Relaxed surfaces of Pb2SnTi7O20 (Cmm2)

Miller indices refer to the conventional cell with roughly a = 6.6 Å, b = 6.6 Å, c = 15.5 Å. A slab's termination, or an adsorbate's site, needn't be the most stable one. Unless it was free, the lattice is the bulk crystal's, which may come from another functional.

A (010) slab (80 O, 8 Pb, 4 Sn and 28 Ti atoms), relaxed in r2SCAN+rVV10:
120
Lattice="6.579 0 0 0 15.4821 0 0 0 27.253" pbc="T T F"
O 0 13.623 7.084
O 0 1.729 7.197
O 0 10.398 7.274
O 0 4.578 7.38
O 0 7.502 7.372
Pb 0 15.372 8.199
Ti 0 3.058 8.376
Ti 0 9.017 8.374
Sn 0 12.082 8.374
O 2.103 0.055 8.466
O 4.476 0.055 8.466
Ti 0 6.042 8.451
O 2.061 11.972 8.458
O 4.518 11.972 8.458
O 2.054 3.07 8.559
O 4.525 3.07 8.559
O 2.054 6.041 8.576
O 4.524 6.041 8.576
O 2.055 9.007 8.571
O 4.524 9.007 8.571
Pb 3.289 13.737 8.658
Ti 3.289 1.651 8.878
Ti 3.289 4.577 8.92
Ti 3.289 7.507 8.927
Ti 3.289 10.43 8.88
O 0 13.695 9.717
O 0 1.61 9.897
O 0 4.582 9.928
O 0 7.517 9.927
O 0 10.528 9.892
O 3.289 1.652 10.642
O 3.289 4.588 10.696
O 3.289 7.516 10.704
O 3.289 10.476 10.66
O 3.289 13.687 10.754
Ti 0 1.646 11.693
Ti 0 4.575 11.722
Ti 0 7.521 11.721
Ti 0 10.459 11.722
Pb 0 13.723 11.793
O 1.293 3.079 11.908
O 5.286 3.079 11.908
O 1.291 9.011 11.92
O 5.287 9.011 11.92
O 1.283 11.96 11.942
O 5.296 11.96 11.942
O 1.225 0.055 11.966
O 5.354 0.055 11.966
O 1.296 6.047 11.952
O 5.283 6.047 11.952
Ti 3.289 6.046 12.128
Sn 3.289 12.068 12.06
Pb 3.289 15.426 12.132
Ti 3.289 3.082 12.164
Ti 3.289 9.012 12.177
O 3.289 4.572 13.27
O 3.289 7.525 13.275
O 3.289 10.434 13.307
O 3.289 13.658 13.341
O 3.289 1.718 13.351
O 0 1.718 13.902
O 0 10.434 13.946
O 0 13.658 13.912
O 0 4.572 13.983
O 0 7.525 13.978
Ti 0 3.082 15.089
Ti 0 6.046 15.125
Ti 0 9.012 15.076
Pb 0 15.426 15.121
Sn 0 12.068 15.193
O 2.065 0.055 15.286
O 4.514 0.055 15.286
O 1.996 3.079 15.345
O 4.582 3.079 15.345
O 1.994 6.047 15.301
O 4.585 6.047 15.301
O 1.998 9.011 15.333
O 4.581 9.011 15.333
O 2.006 11.96 15.311
O 4.573 11.96 15.311
Ti 3.289 4.575 15.531
Ti 3.289 7.521 15.532
Ti 3.289 10.459 15.531
Pb 3.289 13.723 15.46
Ti 3.289 1.646 15.56
O 0 7.516 16.549
O 0 13.687 16.499
O 0 1.652 16.611
O 0 4.588 16.557
O 0 10.476 16.593
O 3.289 4.582 17.325
O 3.289 7.517 17.326
O 3.289 1.61 17.356
O 3.289 10.528 17.361
O 3.289 13.695 17.536
Ti 0 4.577 18.332
Ti 0 7.507 18.326
Ti 0 1.651 18.375
Ti 0 10.43 18.373
Pb 0 13.737 18.595
O 1.236 3.07 18.694
O 5.343 3.07 18.694
O 1.235 6.041 18.677
O 5.344 6.041 18.677
O 1.235 9.007 18.682
O 5.344 9.007 18.682
O 1.186 0.055 18.787
O 5.393 0.055 18.787
Ti 3.289 6.042 18.802
O 1.228 11.972 18.795
O 5.351 11.972 18.795
Ti 3.289 3.058 18.877
Ti 3.289 9.017 18.879
Sn 3.289 12.082 18.879
Pb 3.289 15.372 19.054
O 3.289 4.578 19.873
O 3.289 7.502 19.881
O 3.289 10.398 19.979
O 3.289 1.729 20.056
O 3.289 13.623 20.169

A (100) slab (80 O, 8 Pb, 4 Sn and 28 Ti atoms), relaxed in r2SCAN+rVV10:
120
Lattice="6.5829 0 0 0 15.4821 0 0 0 27.1311" pbc="T T F"
O 0 0.087 7.176
O 0 11.927 7.157
O 0 3.103 7.267
O 0 6.042 7.338
O 0 8.986 7.301
Ti 0 1.539 8.229
Ti 0 10.544 8.28
Pb 0 13.729 8.279
O 2.093 13.663 8.345
O 4.49 13.663 8.345
O 2.018 1.673 8.381
O 4.565 1.673 8.381
Ti 0 4.546 8.365
Ti 0 7.543 8.378
O 2.038 10.458 8.427
O 4.545 10.458 8.427
O 2.052 4.568 8.513
O 4.531 4.568 8.513
O 2.054 7.525 8.516
O 4.529 7.525 8.516
Sn 3.291 12.027 8.73
Pb 3.291 15.459 8.652
Ti 3.291 3.142 8.844
Ti 3.291 6.053 8.868
Ti 3.291 8.966 8.851
O 0 15.461 9.67
O 0 3.052 9.823
O 0 9 9.847
O 0 12.043 9.756
O 0 6.035 9.873
O 3.291 3.072 10.623
O 3.291 6.043 10.64
O 3.291 9.002 10.632
O 3.291 0.01 10.73
O 3.291 12.012 10.695
Ti 0 3.121 11.623
Ti 0 8.971 11.643
Pb 0 0.001 11.738
Ti 0 6.044 11.675
Sn 0 12.013 11.758
O 1.354 1.699 11.876
O 5.229 1.699 11.876
O 1.294 4.567 11.875
O 5.289 4.567 11.875
O 1.295 7.519 11.885
O 5.288 7.519 11.885
O 1.328 10.433 11.869
O 5.254 10.433 11.869
Ti 3.291 1.579 12.048
O 1.237 13.678 11.961
O 5.346 13.678 11.961
Ti 3.291 4.543 12.09
Ti 3.291 7.533 12.088
Ti 3.291 10.5 12.057
Pb 3.291 13.735 12.068
O 3.291 0.089 13.245
O 3.291 3.081 13.196
O 3.291 6.038 13.205
O 3.291 9 13.197
O 3.291 11.927 13.292
O 0 11.927 13.839
O 0 0.089 13.886
O 0 3.081 13.935
O 0 6.038 13.926
O 0 9 13.934
Ti 0 4.543 15.041
Ti 0 7.533 15.043
Ti 0 1.579 15.084
Ti 0 10.5 15.074
Pb 0 13.735 15.064
O 1.997 7.519 15.246
O 4.586 7.519 15.246
O 2.055 13.678 15.17
O 4.528 13.678 15.17
O 1.937 1.699 15.255
O 4.645 1.699 15.255
O 1.997 4.567 15.256
O 4.586 4.567 15.256
O 1.963 10.433 15.262
O 4.62 10.433 15.262
Pb 3.291 0.001 15.393
Sn 3.291 12.013 15.373
Ti 3.291 3.121 15.508
Ti 3.291 6.044 15.456
Ti 3.291 8.971 15.488
O 0 0.01 16.401
O 0 12.012 16.436
O 0 3.072 16.508
O 0 6.043 16.491
O 0 9.002 16.5
O 3.291 3.052 17.308
O 3.291 6.035 17.258
O 3.291 9 17.284
O 3.291 12.043 17.375
O 3.291 15.461 17.461
Ti 0 3.142 18.287
Ti 0 6.053 18.263
Ti 0 8.966 18.28
Sn 0 12.027 18.401
Pb 0 15.459 18.48
O 1.239 4.568 18.619
O 5.344 4.568 18.619
O 1.238 7.525 18.615
O 5.345 7.525 18.615
O 1.274 1.673 18.75
O 5.309 1.673 18.75
O 1.253 10.458 18.704
O 5.33 10.458 18.704
Ti 3.291 4.546 18.767
Ti 3.291 7.543 18.753
O 1.198 13.663 18.786
O 5.385 13.663 18.786
Ti 3.291 1.539 18.903
Ti 3.291 10.544 18.851
Pb 3.291 13.729 18.852
O 3.291 6.042 19.793
O 3.291 8.986 19.83
O 3.291 3.103 19.864
O 3.291 0.087 19.955
O 3.291 11.927 19.974

A (010) slab (120 O, 12 Pb, 6 Sn and 42 Ti atoms), relaxed in r2SCAN+rVV10 with the first 60 atoms held:
180
Lattice="6.579 0 0 0 15.4821 0 0 0 33.8359" pbc="T T F"
O 0 1.726 13.933
O 0 4.591 13.988
O 0 7.508 13.989
O 0 10.404 13.956
O 0 13.667 14.038
Pb 0 0 15.272
O 2.073 0.068 15.272
O 4.506 0.068 15.272
Ti 3.289 1.682 15.272
Ti 0 3.123 15.272
O 2.008 3.109 15.272
O 4.571 3.109 15.272
Ti 3.289 4.603 15.272
Ti 0 6.042 15.272
O 2.009 6.043 15.272
O 4.57 6.043 15.272
Ti 3.289 7.531 15.272
Ti 0 8.963 15.272
O 2.009 8.973 15.272
O 4.57 8.973 15.272
Ti 3.289 10.449 15.272
O 2.014 11.94 15.272
O 4.565 11.94 15.272
Sn 0 12 15.272
Pb 3.289 13.722 15.272
O 0 13.667 16.506
O 0 1.726 16.612
O 0 4.591 16.556
O 0 7.508 16.555
O 0 10.404 16.588
O 3.289 1.726 17.224
O 3.289 10.404 17.248
O 3.289 4.591 17.28
O 3.289 7.508 17.281
O 3.289 13.667 17.329
Pb 3.289 0 18.564
O 1.217 0.068 18.564
O 5.362 0.068 18.564
Ti 0 1.682 18.564
O 1.281 3.109 18.564
Ti 3.289 3.123 18.564
O 5.298 3.109 18.564
Ti 0 4.603 18.564
O 1.281 6.043 18.564
Ti 3.289 6.042 18.564
O 5.298 6.043 18.564
Ti 0 7.531 18.564
O 1.28 8.973 18.564
Ti 3.289 8.963 18.564
O 5.299 8.973 18.564
Ti 0 10.449 18.564
O 1.275 11.94 18.564
O 5.304 11.94 18.564
Sn 3.289 12 18.564
Pb 0 13.722 18.564
O 3.289 4.591 19.847
O 3.289 7.508 19.847
O 3.289 13.667 19.798
O 3.289 1.726 19.903
O 3.289 10.404 19.88
O 0 13.641 7.23
O 0 1.724 7.295
O 0 10.397 7.36
O 0 4.583 7.464
O 0 7.499 7.46
Pb 0 15.389 8.365
O 2.115 0.062 8.461
O 4.464 0.062 8.461
Ti 0 3.061 8.458
Ti 0 6.042 8.548
Ti 0 9.017 8.461
O 2.067 11.959 8.455
O 4.512 11.959 8.455
Sn 0 12.071 8.49
O 2.062 3.08 8.554
O 4.517 3.08 8.554
O 2.062 6.04 8.586
O 4.517 6.04 8.586
O 2.062 8.995 8.571
O 4.517 8.995 8.571
Pb 3.289 13.73 8.561
Ti 3.289 1.661 8.834
Ti 3.289 10.419 8.849
Ti 3.289 4.579 8.899
Ti 3.289 7.504 8.907
O 0 13.684 9.848
O 0 1.611 9.984
O 0 4.582 10.015
O 0 7.51 10.013
O 0 10.517 9.973
O 3.289 1.68 10.613
O 3.289 10.449 10.641
O 3.289 4.58 10.692
O 3.289 7.517 10.7
O 3.289 13.666 10.658
Ti 0 1.651 11.839
Ti 0 4.582 11.846
Ti 0 7.523 11.845
O 1.311 3.079 11.945
O 5.268 3.079 11.945
Ti 0 10.457 11.865
Pb 0 13.717 11.932
O 1.237 0.052 11.992
O 5.342 0.052 11.992
O 1.317 6.043 11.977
O 5.262 6.043 11.977
O 1.311 9.002 11.952
O 5.268 9.002 11.952
O 1.293 11.953 11.976
O 5.286 11.953 11.976
Sn 3.289 12.062 11.962
Pb 3.289 15.413 11.977
Ti 3.289 3.079 12.096
Ti 3.289 6.039 12.057
Ti 3.289 9.001 12.108
O 3.289 13.662 13.214
O 3.289 1.691 13.291
O 3.289 4.572 13.25
O 3.289 7.518 13.254
O 3.289 10.44 13.266
O 0 1.691 20.545
O 0 4.572 20.586
O 0 7.518 20.582
O 0 10.44 20.57
O 0 13.662 20.622
Ti 0 3.079 21.74
Ti 0 9.001 21.728
O 2.053 0.052 21.844
O 4.526 0.052 21.844
Ti 0 6.039 21.779
O 1.978 3.079 21.89
O 4.601 3.079 21.89
O 1.972 6.043 21.859
O 4.607 6.043 21.859
O 1.979 9.002 21.884
O 4.6 9.002 21.884
O 1.996 11.953 21.86
O 4.583 11.953 21.86
Sn 0 12.062 21.873
Pb 3.289 13.717 21.904
Pb 0 15.413 21.858
Ti 3.289 1.651 21.996
Ti 3.289 4.582 21.989
Ti 3.289 7.523 21.991
Ti 3.289 10.457 21.971
O 0 4.58 23.143
O 0 7.517 23.136
O 0 1.68 23.223
O 0 10.449 23.195
O 0 13.666 23.178
O 3.289 4.582 23.821
O 3.289 7.51 23.822
O 3.289 1.611 23.852
O 3.289 10.517 23.863
O 3.289 13.684 23.988
Ti 0 4.579 24.937
Ti 0 7.504 24.929
Ti 0 1.661 25.002
Ti 0 10.419 24.987
O 1.228 6.04 25.249
O 5.351 6.04 25.249
O 1.228 3.08 25.282
O 5.351 3.08 25.282
Ti 3.289 6.042 25.288
O 1.227 8.995 25.265
O 5.352 8.995 25.265
Sn 3.289 12.071 25.346
Pb 0 13.73 25.275
O 1.174 0.062 25.374
O 5.405 0.062 25.374
Ti 3.289 3.061 25.377
Ti 3.289 9.017 25.375
O 1.223 11.959 25.381
O 5.356 11.959 25.381
Pb 3.289 15.389 25.471
O 3.289 4.583 26.372
O 3.289 7.499 26.376
O 3.289 1.724 26.541
O 3.289 10.397 26.476
O 3.289 13.641 26.606
